Relaxed structures from a DFT study of interstitial O near the interface of HfO2/SiO2 on Si(001)

They can include metastable forms and reference structures, such as a clean host or a free molecule. Learned potentials proposed many of the starting structures, and made any amorphous part.

A periodic cell (H4Hf33O131Si122, charge -2), relaxed in HSE06:
290
Lattice="10.8885 0 0 0 10.8885 0 1.0762 -0.3654 37.9438" pbc="T T T"
O 2.912 2.703 0.202
O 8.371 8.095 0.245
Si 9.51 9.252 0.241
Si 4.08 3.838 0.283
Si 2.052 7.035 0.339
Si 1.649 1.704 0.429
Si 4.162 9.372 0.415
Si 7.242 6.96 0.494
Si 7.552 1.777 0.56
Si 9.227 3.551 0.617
Si 0.297 8.133 1.516
Si 2.886 0.031 1.614
Si 5.727 2.769 1.649
Si 8.538 0.001 1.697
Si 3.072 5.451 1.697
Si 5.685 8.181 1.745
Si 8.354 5.366 1.788
Si 0.152 2.74 1.856
Si 4.332 1.359 2.964
Si 9.844 6.776 2.97
Si 1.584 9.504 2.981
Si 7.094 9.557 3.033
Si 1.617 4.141 3.052
Si 6.98 4.084 3.15
Si 4.391 6.78 3.111
Si 9.835 1.267 3.181
Si 8.465 8.143 4.342
Si 5.69 0.008 4.364
Si 2.986 2.72 4.353
Si 8.405 2.683 4.419
Si 0.27 5.47 4.414
Si 2.967 8.166 4.365
Si 5.696 5.447 4.516
Si 0.315 10.809 4.472
Si 9.795 4.066 5.745
Si 4.347 9.519 5.734
Si 1.667 1.347 5.758
Si 7.042 1.339 5.759
Si 4.309 4.056 5.779
Si 1.627 6.819 5.755
Si 7.119 6.813 5.775
Si 9.796 9.469 5.77
Si 3.015 -0.007 7.125
Si 8.425 -0.03 7.081
Si 0.276 2.702 7.098
Si 5.697 2.705 7.108
Si 2.969 5.448 7.105
Si 8.455 5.422 7.128
Si 0.268 8.13 7.133
Si 5.725 8.168 7.104
Si 9.782 1.331 8.439
Si 4.378 1.352 8.489
Si 1.623 4.087 8.456
Si 7.065 4.053 8.461
Si 4.361 6.782 8.454
Si 9.81 6.774 8.5
Si 1.639 9.498 8.459
Si 7.094 9.519 8.469
Si 11.126 -0.055 9.783
Si 5.761 -0.001 9.828
Si 8.414 2.675 9.811
Si 3.021 2.76 9.796
Si 5.717 5.418 9.817
Si 11.16 5.409 9.849
Si 8.436 8.144 9.834
Si 3.021 8.153 9.817
Si 1.631 1.347 11.021
Si 7.094 1.33 11.246
Si 9.748 4.047 11.158
Si 4.388 4.079 11.227
Si 1.657 6.786 11.17
Si 7.062 6.782 11.176
Si 4.429 9.505 11.156
Si 9.782 9.498 11.216
Si 3.043 0.062 12.347
Si 11.129 2.611 12.381
Si 8.401 5.422 12.534
Si 11.183 8.132 12.528
Si 8.404 -0.081 12.634
Si 5.747 2.709 12.613
Si 3.04 5.488 12.557
Si 5.762 8.149 12.582
Si 1.609 3.996 13.641
Si 1.751 9.571 13.676
Si 4.354 1.288 13.878
Si 9.85 1.276 13.869
Si 9.811 6.763 13.877
Si 7.069 4.099 13.999
Si 4.335 6.894 13.996
Si 7.101 9.436 14.096
Si 2.69 2.482 15.021
Si 11.018 5.121 15.008
Si 0.628 0.132 15.094
Si 8.781 2.912 15.13
Si 3.395 8.778 15.138
Si 5.207 10.382 15.158
Si 5.903 5.747 15.302
Si 8.335 7.795 15.414
O 1.627 1.348 15.504
O 9.928 4.005 15.563
O 7.131 6.74 15.697
H 0.966 5.734 16.057
O 8.21 2.14 16.438
O 3.081 3.285 16.364
O 11.289 10.187 16.476
H 5.47 -0.087 16.561
O 2.667 8.725 16.615
O 5.13 5.453 16.696
O 9.043 8.033 16.867
Si 1.399 9.329 17.46
O 6.543 3.619 17.716
O 10.138 5.786 17.738
Si 7.859 2.697 17.932
Si 2.624 3.328 17.928
O 1.111 3.932 18.048
Si 9.981 7.367 18.045
O 0.539 8.079 17.982
Si 5.361 4.656 18.095
O 9.237 3.425 18.412
O 2.633 1.84 18.507
O 3.886 4.144 18.566
Si 10.523 4.437 18.576
O 1.949 10.23 18.662
O 7.346 1.533 18.875
O 5.991 5.555 19.269
Si 1.99 0.741 19.506
O 9.37 7.504 19.515
O 11.345 1.201 19.804
O 10.641 4.776 20.123
O 6.505 10.244 20.091
Si 7.361 0.725 20.295
O 8.955 0.418 20.451
O 2.819 0.641 20.852
Si 6.24 5.35 20.864
Si 10.292 1.068 21.017
Si 9.419 7.843 21.105
O 7.766 4.974 21.309
O 5.216 4.199 21.392
O 10.363 9.036 21.442
O 6.839 1.6 21.53
O 7.887 8.039 21.534
O 5.955 6.723 21.622
Hf 6.133 9.081 21.63
O 3.253 5.894 21.668
O 10.015 2.493 21.804
Hf 9.738 4.509 21.834
O 1.582 7.822 22.124
O 4.16 8.46 22.057
O 2.823 3.254 22.161
Si 3.854 4.478 22.2
O 9.683 6.614 22.2
O 10.914 0.331 22.312
Si 3.052 7.33 22.387
O 4.92 -0.202 22.663
Hf 3.188 1.081 22.761
O 7.354 10.099 22.799
O 11.284 4.769 23.111
Hf 7.562 6.59 23.121
Hf 11.505 9.307 23.081
Hf 6.593 0.878 23.422
O 2.422 10.08 23.353
O 1.547 1.885 23.685
O 4.8 2.129 23.681
O 3.809 4.727 23.846
Hf 10.421 1.608 23.922
O 8.842 4.864 23.872
O 6.439 5.053 23.859
O 8.412 2.094 23.953
O 5.903 7.692 24.017
O 3.305 7.298 24.077
Hf 1.861 3.855 24.169
Hf 4.308 9.332 24.154
Hf 10.393 6.105 24.592
O 11.4 7.911 24.626
O 10.622 -0.19 24.741
O 8.638 7.426 24.665
Hf 7.474 3.641 24.99
Hf 5.043 6.052 24.965
O 5.938 10.236 25.027
O 3.557 0.435 25.124
O 10.982 3.116 25.267
O 1.32 5.557 25.393
O 6.596 1.722 25.518
Hf 4.532 2.258 25.676
O 2.685 3.07 25.912
O 5.568 4.083 25.984
Hf 2.087 7.376 25.975
O 3.611 8.837 26.059
O 6.631 6.366 26.356
O 8.556 9.811 26.423
O 3.71 6.101 26.498
O 9.746 6.076 26.505
Hf 6.771 -0.172 26.72
Hf 8.25 7.643 26.652
Hf 10.463 10.47 26.758
O 1.389 0.832 26.933
O 7.961 3.813 26.904
O 1.218 9.185 26.877
Hf 2.978 10.557 26.909
O 9.874 1.503 27.049
Hf 0.895 2.769 27.12
O 4.682 0.944 27.371
O 6.513 8.882 27.585
Hf 6.461 4.962 27.862
O 9.934 8.011 27.939
O 1.838 6.917 28.047
O 7.221 1.193 28.202
O 10.347 3.973 28.192
O 2.189 3.842 28.322
Hf 8.824 2.555 28.355
Hf 3.328 5.528 28.448
O 4.85 3.734 28.506
O 8.011 6.197 28.512
Hf 9.937 5.946 28.603
O 5.166 6.451 28.846
Hf 11.668 8.574 28.94
O 2.719 9.73 28.89
O 10.559 10.376 28.877
Hf 5.546 1.917 29.17
O 0.881 1.928 29.419
O 7.245 3.511 29.41
Hf 5.763 8.372 29.368
O 5.358 10.5 29.662
O 3.687 1.528 29.915
O 10.966 7.005 30.087
Hf 2.345 3.021 30.179
O 9.206 1.887 30.263
O 2.855 5.17 30.369
O 7.354 8.241 30.4
Hf 3.564 10.381 30.515
Hf 10.849 0.531 30.566
O 9.503 4.603 30.841
O 4.402 8.505 30.915
O 0.877 9.392 30.878
O 5.837 2.483 31.255
Hf 7.895 3.26 31.359
O 1.922 0.853 31.638
O 1.077 3.708 31.688
Si 10.581 4.485 32.008
Si 7.691 8.454 31.953
O 3.522 3.44 32.052
O 7.058 4.939 32.113
Hf 11.129 7.878 32.081
O 9.147 7.903 32.242
O 9.867 0.132 32.292
O 2.38 7.249 32.262
O 7.44 10.001 32.34
Hf 2.502 5.221 32.42
Si 4.816 2.622 32.51
O 11.23 5.835 32.603
O 7.822 1.767 32.682
O 3.223 9.868 32.735
O 6.504 7.626 32.793
Si 8.402 0.293 32.925
O 4.22 1.173 32.944
Hf 4.053 7.982 32.929
Si 2.728 0.494 33.006
O 4.734 5.983 32.97
Si 6.379 5.972 33.105
O 9.86 3.584 33.179
O 5.422 3.323 33.864
O 11.2 8.698 33.923
O 1.922 0.793 34.347
O 2.432 5.223 34.409
O 7.202 5.859 34.526
O 8.276 0.086 34.559
Si 10.029 3.444 34.805
O 3.427 7.648 34.828
O 11.544 2.891 35.201
O 9.28 7.459 35.284
Si 10.78 8.129 35.345
O 3.509 2.527 35.405
O 8.845 2.507 35.354
Si 5.128 2.795 35.376
O 9.642 4.907 35.375
Si 2.464 6.475 35.412
O 6.23 1.59 35.549
Si 1.983 1.942 35.483
Si 8.494 6.062 35.486
Si 7.839 1.252 35.57
O 11.853 6.998 35.771
O 5.458 3.793 36.638
O 10.817 9.216 36.603
O 1.916 1.22 36.944
O 2.907 5.896 36.886
O 7.86 6.016 36.992
O 8.156 0.762 37.081
H 5.892 9.58 37.154
H 10.808 3.631 37.253
O 4.156 7.876 37.903

A periodic cell (H4Hf33O131Si122, charge +1, net moment 1 μB), relaxed in HSE06:
290
Lattice="10.8885 0 0 0 10.8885 0 1.0762 -0.3654 37.9438" pbc="T T T"
O 2.844 2.735 0.195
O 8.312 8.122 0.246
Si 4.027 3.851 0.282
Si 9.46 9.266 0.254
Si 1.587 1.729 0.419
Si 2.003 7.048 0.359
Si 4.1 9.394 0.414
Si 7.198 6.972 0.491
Si 7.507 1.799 0.564
Si 9.175 3.577 0.61
Si 0.239 8.144 1.547
Si 2.825 0.055 1.622
Si 8.479 0.02 1.717
Si 5.668 2.78 1.66
Si 3.021 5.463 1.724
Si 5.626 8.198 1.743
Si 8.303 5.383 1.802
Si 0.091 2.762 1.86
Si 4.263 1.383 2.971
Si 9.778 6.796 2.987
Si 1.52 9.534 2.989
Si 7.027 9.575 3.036
Si 1.552 4.16 3.058
Si 4.331 6.81 3.119
Si 9.772 1.296 3.191
Si 6.911 4.11 3.15
Si 5.621 0.032 4.379
Si 2.917 2.741 4.376
Si 8.332 2.712 4.432
Si 0.201 5.489 4.438
Si 2.9 8.196 4.384
Si 8.395 8.167 4.366
Si 5.63 5.471 4.532
Si 0.246 10.835 4.492
Si 4.272 9.552 5.748
Si 1.591 1.375 5.776
Si 6.969 1.369 5.769
Si 4.236 4.087 5.791
Si 9.711 4.095 5.757
Si 1.553 6.85 5.767
Si 7.042 6.841 5.791
Si 9.724 9.498 5.786
Si 8.349 0.002 7.102
Si 5.623 2.736 7.13
Si 11.072 2.726 7.113
Si 2.892 5.477 7.125
Si 5.646 8.2 7.125
Si 2.937 0.022 7.154
Si 8.376 5.455 7.156
Si 11.08 8.159 7.162
Si 4.299 1.386 8.507
Si 9.699 1.359 8.464
Si 1.52 4.122 8.452
Si 6.985 4.089 8.483
Si 4.275 6.822 8.469
Si 9.724 6.811 8.528
Si 1.555 9.533 8.488
Si 7.013 9.556 8.482
Si 11.034 -0.027 9.827
Si 8.332 2.709 9.841
Si 2.901 2.788 9.787
Si 5.628 5.462 9.835
Si 5.686 0.033 9.855
Si 11.075 5.439 9.876
Si 2.934 8.186 9.85
Si 8.349 8.193 9.865
Si 1.541 1.381 11.051
Si 4.237 4.134 11.187
Si 9.668 4.077 11.187
Si 1.554 6.829 11.199
Si 6.966 6.837 11.195
Si 4.348 9.542 11.176
Si 7.009 1.372 11.274
Si 9.682 9.538 11.272
Si 2.953 0.086 12.38
Si 11.058 2.654 12.432
Si 5.566 2.752 12.538
Si 8.318 5.478 12.537
Si 2.942 5.538 12.584
Si 5.672 8.2 12.626
Si 11.08 8.152 12.59
Si 8.313 -0.025 12.705
Si 1.538 4.041 13.686
Si 1.692 9.567 13.713
Si 9.869 1.241 13.915
Si 4.269 1.318 13.889
Si 6.796 4.236 13.859
Si 9.719 6.762 13.948
Si 4.207 6.971 14.028
Si 7.01 9.476 14.153
O 7.599 3.238 14.855
Si 0.624 0.128 15.142
Si 2.629 2.517 15.053
Si 10.965 5.137 15.098
Si 3.287 8.803 15.216
Si 5.105 10.423 15.212
Si 5.781 5.822 15.284
Si 8.997 2.709 15.44
Si 8.244 7.823 15.475
O 1.584 1.375 15.563
O 9.978 3.98 15.75
O 7.03 6.775 15.726
H 0.885 5.811 16.135
O 3.041 3.331 16.385
O 11.247 10.231 16.549
H 5.378 -0.01 16.603
O 5.143 5.365 16.701
O 2.524 8.66 16.681
O 8.582 1.954 16.81
O 8.926 8.045 16.952
Si 1.319 9.36 17.546
O 6.676 3.558 17.726
Si 2.667 3.356 17.963
O 10.12 5.912 18.002
Si 8.005 2.708 18.127
Si 5.452 4.571 18.071
O 1.178 4.014 18.157
Si 9.824 7.491 18.206
O 11.249 8.251 18.212
O 2.708 1.856 18.529
O 3.986 4.08 18.596
O 9.319 3.521 18.651
Si 10.611 4.534 18.729
O 1.993 10.248 18.708
O 7.402 1.645 19.154
O 6.057 5.477 19.264
Si 2.112 0.754 19.534
O 9.048 7.736 19.63
O 0.622 1.287 19.908
O 6.694 10.102 20.002
Si 7.573 0.554 20.318
O 10.823 4.832 20.285
O 9.18 0.282 20.385
Si 6.417 5.182 20.815
O 2.985 0.597 20.873
Si 10.425 1.045 21.053
O 7.854 4.546 21.143
Si 9.225 7.99 21.229
Hf 6.014 8.819 21.328
O 5.299 4.175 21.448
O 6.389 6.671 21.476
O 10.382 8.958 21.601
O 3.268 5.77 21.681
O 7.185 1.143 21.752
Hf 9.754 4.478 21.849
O 10.059 2.426 21.894
O 4.167 8.242 21.881
O 7.876 8.56 22.042
O 9.348 6.587 22.087
O 2.886 3.154 22.188
Si 3.91 4.384 22.211
O 1.575 7.717 22.159
O 11.049 0.285 22.34
Si 3.035 7.202 22.379
O 5.413 10.279 22.613
Hf 3.177 1.047 22.796
Hf 0.715 9.245 23.134
O 11.304 4.814 23.177
Hf 7.596 6.638 23.322
O 2.607 9.973 23.295
Hf 6.603 0.833 23.604
O 4.926 1.951 23.611
O 1.61 1.826 23.727
O 6.49 5.022 23.841
O 3.859 4.618 23.864
Hf 10.457 1.553 23.956
O 8.878 4.872 23.954
O 5.895 7.617 24.033
O 8.433 1.999 24.052
O 3.364 7.227 24.054
Hf 4.45 9.2 24.147
Hf 1.868 3.835 24.196
Hf 10.441 6.044 24.744
O 11.476 7.838 24.668
O 10.654 10.623 24.744
O 8.732 7.44 24.791
O 6.23 10.139 24.94
Hf 7.523 3.62 25.03
Hf 5.061 5.932 25.001
O 3.732 0.34 25.084
O 11.028 3.066 25.272
O 1.389 5.491 25.477
O 6.597 1.675 25.579
Hf 4.557 2.201 25.737
O 2.732 3.014 25.911
O 5.604 4.017 25.944
Hf 2.167 7.323 26.022
O 3.72 8.779 26.045
O 6.705 6.279 26.345
O 3.769 6.034 26.52
O 8.621 9.773 26.54
O 9.796 6.001 26.618
Hf 6.838 -0.247 26.798
Hf 8.311 7.585 26.792
Hf 10.54 10.438 26.797
O 1.47 0.78 26.872
O 8 3.762 26.93
O 1.29 9.126 26.884
Hf 3.031 10.477 26.923
O 9.944 1.464 27.065
Hf 0.946 2.716 27.171
O 4.702 0.899 27.373
O 6.527 8.813 27.59
Hf 6.518 4.922 27.907
O 9.986 7.933 28.034
O 1.949 6.903 28.079
O 7.276 1.137 28.221
O 10.398 3.919 28.221
O 2.251 3.785 28.337
Hf 8.883 2.505 28.396
O 4.917 3.674 28.473
Hf 3.384 5.471 28.499
O 8.034 6.175 28.559
Hf 9.965 5.863 28.754
O 5.223 6.392 28.865
O 2.779 9.716 28.885
O 10.631 10.331 28.881
Hf 0.841 8.515 28.983
Hf 5.603 1.884 29.216
O 0.931 1.868 29.378
O 7.302 3.468 29.427
Hf 5.78 8.326 29.409
O 5.408 10.474 29.66
O 3.741 1.507 29.925
O 11.071 6.942 30.129
Hf 2.364 2.97 30.215
O 9.276 1.877 30.289
O 2.904 5.108 30.389
O 7.388 8.21 30.399
Hf 3.614 10.364 30.532
Hf 10.898 0.487 30.592
O 9.546 4.647 30.779
O 4.422 8.479 30.917
O 0.917 9.361 30.894
O 5.864 2.489 31.263
Hf 7.934 3.241 31.407
O 1.95 0.849 31.623
O 1.074 3.69 31.678
Si 10.593 4.496 31.985
Si 7.723 8.41 31.961
O 3.518 3.39 32.078
O 7.082 4.92 32.109
Hf 11.169 7.862 32.136
O 9.181 7.85 32.225
O 9.889 0.093 32.292
O 2.408 7.216 32.275
O 7.472 9.954 32.343
Si 4.834 2.596 32.523
Hf 2.525 5.191 32.459
O 11.252 5.814 32.63
O 7.83 1.713 32.66
O 3.225 9.842 32.718
O 6.519 7.591 32.781
Si 8.422 0.249 32.936
O 4.254 1.126 32.915
Si 2.749 0.473 33.006
O 4.742 5.954 32.966
Hf 4.07 7.957 32.966
O 9.795 3.592 33.107
Si 6.388 5.942 33.109
O 5.432 3.307 33.865
O 11.202 8.704 33.944
O 1.926 0.778 34.329
O 2.442 5.208 34.43
O 7.194 5.838 34.528
O 8.275 0.067 34.564
Si 9.997 3.435 34.755
O 3.431 7.626 34.836
O 11.517 2.88 35.12
O 8.809 2.503 35.294
O 9.637 4.901 35.325
O 9.272 7.452 35.276
O 3.491 2.519 35.372
Si 5.113 2.782 35.381
Si 2.455 6.462 35.436
Si 10.767 8.128 35.366
O 6.21 1.571 35.54
Si 1.959 1.945 35.456
Si 8.491 6.053 35.483
Si 7.821 1.243 35.563
O 11.844 6.993 35.765
O 5.43 3.785 36.637
O 10.799 9.213 36.616
O 1.865 1.25 36.924
O 2.881 5.891 36.909
O 7.861 5.998 36.987
O 8.145 0.784 37.075
H 5.817 9.598 37.145
H 10.746 3.643 37.235
O 4.087 7.898 37.914

A periodic cell (H4Hf33O130Si122), relaxed in r2SCAN:
289
Lattice="10.8885 0 0 0 10.8885 0 1.0762 -0.3654 37.9438" pbc="T T T"
O 2.904 2.684 0.215
Si 4.074 3.818 0.249
Si 9.504 9.228 0.21
Si 2.044 6.995 0.293
O 8.37 8.068 0.262
Si 1.628 1.689 0.384
Si 4.163 9.342 0.391
Si 7.551 1.752 0.502
Si 7.236 6.927 0.457
Si 9.233 3.531 0.573
Si 0.291 8.092 1.521
Si 2.873 -0.002 1.6
Si 5.723 2.728 1.643
Si 3.053 5.415 1.702
Si 5.677 8.143 1.744
Si 8.516 10.862 1.693
Si 8.346 5.323 1.778
Si 0.133 2.704 1.853
Si 4.321 1.316 2.951
Si 1.606 4.092 3.047
Si 9.832 6.729 2.962
Si 1.577 9.465 2.975
Si 7.086 9.513 3.027
Si 6.975 4.039 3.145
Si 4.377 6.742 3.106
Si 9.817 1.229 3.18
Si 5.675 -0.04 4.38
Si 8.388 2.637 4.449
Si 2.973 2.666 4.372
Si 0.25 5.415 4.432
Si 2.952 8.121 4.389
Si 8.451 8.092 4.361
Si 5.678 5.393 4.525
Si 0.295 10.759 4.483
Si 1.65 1.289 5.774
Si 7.026 1.279 5.784
Si 4.298 3.999 5.796
Si 9.782 4.011 5.773
Si 1.613 6.759 5.773
Si 7.102 6.754 5.788
Si 9.785 9.411 5.787
Si 4.336 9.466 5.755
Si 0.26 2.636 7.141
Si 2.953 5.38 7.144
Si 5.708 8.102 7.142
Si 8.406 10.788 7.123
Si 2.994 -0.069 7.164
Si 5.674 2.639 7.152
Si 8.431 5.361 7.168
Si 0.248 8.066 7.171
Si 4.354 1.281 8.536
Si 9.766 1.256 8.478
Si 1.613 4.013 8.499
Si 7.044 3.985 8.5
Si 4.346 6.713 8.493
Si 9.79 6.706 8.542
Si 1.622 9.429 8.497
Si 7.078 9.441 8.514
Si 11.105 10.755 9.847
Si 5.738 -0.083 9.888
Si 8.389 2.596 9.864
Si 2.992 2.678 9.873
Si 5.693 5.34 9.882
Si 11.143 5.332 9.903
Si 2.998 8.078 9.871
Si 8.414 8.061 9.906
Si 1.598 1.261 11.101
Si 9.733 3.957 11.202
Si 1.64 6.707 11.224
Si 7.045 6.684 11.25
Si 4.408 9.416 11.213
Si 7.076 1.245 11.302
Si 4.367 3.997 11.297
Si 9.765 9.413 11.285
Si 3.019 -0.027 12.438
Si 11.075 2.517 12.486
Si 8.394 5.305 12.621
Si 3.004 5.402 12.64
Si 11.162 8.032 12.615
Si 5.736 2.62 12.694
Si 5.73 8.048 12.664
Si 8.384 10.726 12.715
Si 1.55 3.923 13.709
Si 1.736 9.465 13.756
Si 4.335 1.21 13.958
Si 9.8 1.183 13.996
Si 9.797 6.644 13.96
Si 7.09 3.962 14.09
Si 4.313 6.784 14.086
Si 7.069 9.351 14.153
Si 2.659 2.43 15.099
Si 0.618 0.039 15.197
Si 10.984 5.009 15.162
Si 3.389 8.69 15.244
Si 5.198 10.313 15.253
Si 8.736 2.765 15.389
Si 5.911 5.604 15.382
Si 8.309 7.705 15.473
O 1.614 1.269 15.56
O 9.915 3.867 15.704
O 7.102 6.651 15.759
H 0.984 5.635 16.157
O 3.024 3.291 16.402
O 11.288 10.095 16.567
O 8.149 2.017 16.696
O 5.198 5.165 16.744
O 2.672 8.647 16.712
H 5.478 10.726 16.655
O 9.043 7.986 16.888
Si 1.392 9.233 17.569
O 10.061 5.699 17.734
Si 2.567 3.275 17.983
O 0.539 7.955 18.02
O 6.384 3.272 18.061
O 1.036 3.833 18.087
Si 9.957 7.282 18.078
Si 5.325 4.485 18.228
Si 7.804 2.469 18.293
O 2.647 1.744 18.439
O 9.173 3.369 18.583
O 3.794 4.112 18.655
Si 10.467 4.384 18.652
O 1.934 10.148 18.755
O 5.998 5.525 19.245
Si 2.01 0.711 19.523
O 9.315 7.469 19.517
O 11.387 1.244 19.78
O 6.535 10.463 19.947
O 10.673 4.865 20.146
Si 7.415 0.946 20.161
O 8.988 0.527 20.331
O 2.856 0.67 20.854
Si 6.269 5.389 20.856
Si 10.315 1.139 20.983
Si 9.425 7.91 21.086
O 7.798 5.01 21.276
O 10.416 9.092 21.325
O 6.891 1.773 21.436
O 5.243 4.238 21.39
O 7.897 8.174 21.508
Hf 6.173 9.272 21.508
O 3.303 5.96 21.617
O 5.997 6.787 21.569
O 10.048 2.564 21.762
Hf 9.74 4.568 21.852
O 1.641 7.903 22.036
O 4.228 8.543 21.996
O 2.829 3.316 22.129
Si 3.869 4.537 22.177
O 9.677 6.704 22.198
O 10.894 0.378 22.281
Si 3.111 7.406 22.322
O 4.962 -0.1 22.586
O 7.4 10.26 22.682
Hf 3.21 1.161 22.763
Hf 0.654 9.357 23.009
O 11.309 4.864 23.088
Hf 7.56 6.701 23.099
O 2.449 10.139 23.312
Hf 6.622 1.02 23.357
O 4.832 2.227 23.641
O 1.547 1.947 23.655
O 3.815 4.794 23.823
O 6.455 5.136 23.816
Hf 10.431 1.658 23.907
O 8.43 2.194 23.893
O 8.858 4.949 23.859
O 3.342 7.37 24.014
O 5.932 7.775 24.002
Hf 1.868 3.927 24.145
Hf 4.366 9.399 24.087
Hf 10.409 6.187 24.571
O 8.655 7.525 24.645
O 11.436 7.977 24.558
O 10.64 -0.142 24.706
Hf 5.059 6.127 24.932
O 5.994 10.332 24.93
Hf 7.497 3.733 24.966
O 3.589 0.519 25.052
O 10.986 3.189 25.237
O 1.338 5.628 25.378
O 6.626 1.806 25.478
Hf 4.56 2.345 25.651
O 2.703 3.133 25.88
O 5.584 4.162 25.95
Hf 2.116 7.452 25.923
O 3.655 8.912 25.992
O 6.654 6.426 26.328
O 8.57 9.876 26.387
O 9.753 6.137 26.479
O 3.729 6.172 26.459
Hf 8.26 7.715 26.627
Hf 6.79 -0.104 26.661
Hf 10.479 10.518 26.718
O 1.242 9.239 26.823
Hf 3.003 10.624 26.844
O 1.408 0.892 26.882
O 7.981 3.878 26.881
O 9.883 1.556 27
Hf 0.908 2.829 27.083
O 4.702 0.997 27.321
O 6.506 8.952 27.529
Hf 6.473 5.022 27.84
O 9.949 8.081 27.909
O 1.856 6.983 28.006
O 7.239 1.241 28.161
O 10.362 4.027 28.164
Hf 8.84 2.606 28.316
O 2.2 3.909 28.281
Hf 3.336 5.596 28.404
O 4.859 3.775 28.465
O 8.021 6.25 28.501
Hf 9.946 5.996 28.576
O 5.179 6.506 28.811
O 2.746 9.784 28.823
O 10.586 10.437 28.844
Hf 11.692 8.628 28.897
Hf 5.563 1.962 29.134
Hf 5.767 8.434 29.319
O 0.897 1.984 29.37
O 7.255 3.555 29.381
O 5.367 10.555 29.64
O 3.695 1.575 29.874
Hf 2.363 3.076 30.128
O 10.984 7.061 30.06
O 9.227 1.938 30.237
O 2.872 5.241 30.334
O 7.362 8.28 30.348
Hf 10.871 0.588 30.526
Hf 3.559 10.425 30.466
O 9.506 4.666 30.795
O 0.932 9.444 30.842
O 4.402 8.544 30.878
O 5.854 2.515 31.226
Hf 7.911 3.298 31.32
O 1.934 0.912 31.605
O 1.084 3.76 31.641
Si 7.693 8.496 31.904
O 3.535 3.487 32.012
Si 10.586 4.541 31.96
Hf 11.138 7.931 32.028
O 7.064 4.974 32.078
O 2.377 7.299 32.239
O 9.153 7.952 32.213
O 9.883 0.155 32.252
O 7.435 10.046 32.286
Hf 2.51 5.268 32.367
Si 4.827 2.667 32.472
O 11.228 5.887 32.58
O 7.838 1.81 32.67
O 3.229 9.911 32.716
O 6.506 7.665 32.752
Si 8.412 0.325 32.873
O 4.227 1.229 32.946
O 4.725 6.018 32.927
Hf 4.057 8.03 32.881
Si 2.737 0.539 32.97
O 9.86 3.623 33.13
Si 6.371 6.011 33.055
O 5.43 3.374 33.838
O 11.213 8.73 33.901
O 1.92 0.825 34.316
O 2.427 5.223 34.372
O 8.291 0.099 34.515
O 7.186 5.89 34.494
Si 10.025 3.474 34.75
O 3.434 7.66 34.811
O 11.539 2.928 35.178
O 8.85 2.533 35.337
Si 5.13 2.818 35.33
O 9.644 4.932 35.346
O 9.274 7.485 35.279
Si 10.785 8.137 35.304
Si 1.977 1.98 35.437
O 3.509 2.559 35.408
Si 8.487 6.081 35.435
Si 2.464 6.481 35.36
Si 7.843 1.269 35.51
O 6.232 1.613 35.523
O 11.855 7.009 35.762
O 5.459 3.8 36.628
O 10.814 9.217 36.594
O 2.899 5.867 36.847
O 1.892 1.248 36.913
O 8.151 0.752 37.032
O 7.853 6.007 36.96
H 5.898 9.55 37.136
H 10.85 3.636 37.232
O 4.158 7.837 37.905
